Relaxed structures from a DFT study of gaseous 1,3-C4F6; name: hexafluoro-1,3-butadiene

They can include metastable forms and fragments. An ion may have rearranged or come apart. Learned potentials proposed many of the starting structures.

The neutral form of the molecule with SMILES FC(F)=C(F)C(F)=C(F)F (4 C and 6 F atoms, singlet), relaxed in ωB97X-D3(BJ):
10
pbc="F F F"
F 0.797 -1.164 1.549
C 1.413 -0.568 0.553
F 2.659 -0.96 0.446
C 0.836 0.311 -0.256
F 1.577 0.883 -1.225
C -0.56 0.716 -0.186
F -0.793 2.034 -0.035
C -1.595 -0.11 -0.26
F -1.488 -1.408 -0.434
F -2.846 0.267 -0.152

The cation of the molecule with SMILES FC(F)=C(F)C(F)=C(F)F (4 C and 6 F atoms, charge +1, doublet), relaxed in ωB97X-D3(BJ):
10
pbc="F F F"
F 2.548 -1.389 0.586
C 1.824 -0.431 0.165
F 2.459 0.572 -0.298
C 0.434 -0.506 0.221
F -0.067 -1.61 0.727
C -0.434 0.506 -0.222
F 0.067 1.609 -0.73
C -1.824 0.431 -0.164
F -2.548 1.39 -0.584
F -2.459 -0.572 0.298

The anion of the molecule with SMILES FC(F)=C(F)C(F)=C(F)F (4 C and 6 F atoms, charge -1, doublet), relaxed in ωB97X-D3(BJ):
10
pbc="F F F"
F 0.677 -1.253 1.493
C 1.436 -0.484 0.679
F 2.497 -1.241 0.248
C 0.824 0.419 -0.183
F 1.731 1.18 -0.905
C -0.514 0.727 -0.316
F -0.845 2.062 -0.495
C -1.609 -0.125 -0.421
F -1.418 -1.464 -0.333
F -2.778 0.179 0.234

The neutral form of the molecule with SMILES F[C]=C(F)C(F)=C(F)F (4 C and 5 F atoms, doublet), relaxed in ωB97X-D3(BJ):
9
pbc="F F F"
F -1.821 -1.872 1.534
C -0.838 -1.278 0.933
C -0.826 -0.487 -0.121
F -1.961 -0.212 -0.803
C 0.388 0.143 -0.623
F 0.745 -0.161 -1.885
C 1.152 0.981 0.067
F 2.267 1.497 -0.392
F 0.893 1.389 1.289

The cation of the molecule with SMILES F[C]=C(F)C(F)=C(F)F (4 C and 5 F atoms, charge +1, singlet), relaxed in ωB97X-D3(BJ):
9
pbc="F F F"
F -0.343 -1.289 1.825
C -0.227 -0.608 0.775
C -0.978 -0.506 -0.398
F -2.046 -1.059 -0.834
C -0.089 0.444 -0.905
F -0.032 1.093 -1.979
C 0.82 0.425 0.334
F 2.043 -0.042 0.143
F 0.854 1.544 1.038

The anion of the molecule with SMILES F[C]=C(F)C(F)=C(F)F (4 C and 5 F atoms, charge -1, singlet), relaxed in ωB97X-D3(BJ):
9
pbc="F F F"
F -1.837 -2.286 0.793
C -0.605 -1.622 0.649
C -0.744 -0.58 -0.195
F -1.922 -0.214 -0.86
C 0.345 0.315 -0.511
F 0.714 0.433 -1.831
C 1.06 1.041 0.335
F 0.849 1.164 1.635
F 2.141 1.749 -0.015

The neutral form of the molecule with SMILES FC(F)=[C]C(F)=C(F)F (4 C and 5 F atoms, doublet), relaxed in ωB97X-D3(BJ):
9
pbc="F F F"
F 2.609 0.791 -0.901
C 1.539 0.043 -1.118
F 1.575 -0.404 -2.363
C 0.614 -0.21 -0.255
C -0.364 -0.455 0.632
F -0.29 -1.518 1.456
C -1.502 0.314 0.795
F -1.749 1.38 0.077
F -2.433 0.058 1.678

The cation of the molecule with SMILES FC(F)=[C]C(F)=C(F)F (4 C and 5 F atoms, charge +1, singlet), relaxed in ωB97X-D3(BJ):
9
pbc="F F F"
F 2.609 0.721 -0.819
C 1.567 0.033 -1.122
F 1.577 -0.45 -2.313
C 0.544 -0.113 -0.298
C -0.35 -0.46 0.601
F -0.295 -1.517 1.394
C -1.519 0.346 0.791
F -1.744 1.383 0.121
F -2.39 0.058 1.646

The anion of the molecule with SMILES FC(F)=[C]C(F)=C(F)F (4 C and 5 F atoms, charge -1, singlet), relaxed in ωB97X-D3(BJ):
9
pbc="F F F"
F 0.593 0.469 -1.929
C 1.376 0.505 -0.796
F 2.509 1.141 -1.212
C 1.154 0.048 0.401
C -0.1 -0.557 0.719
F -0.043 -1.707 1.482
C -1.348 -0.152 0.492
F -1.683 0.945 -0.197
F -2.457 -0.691 1.04
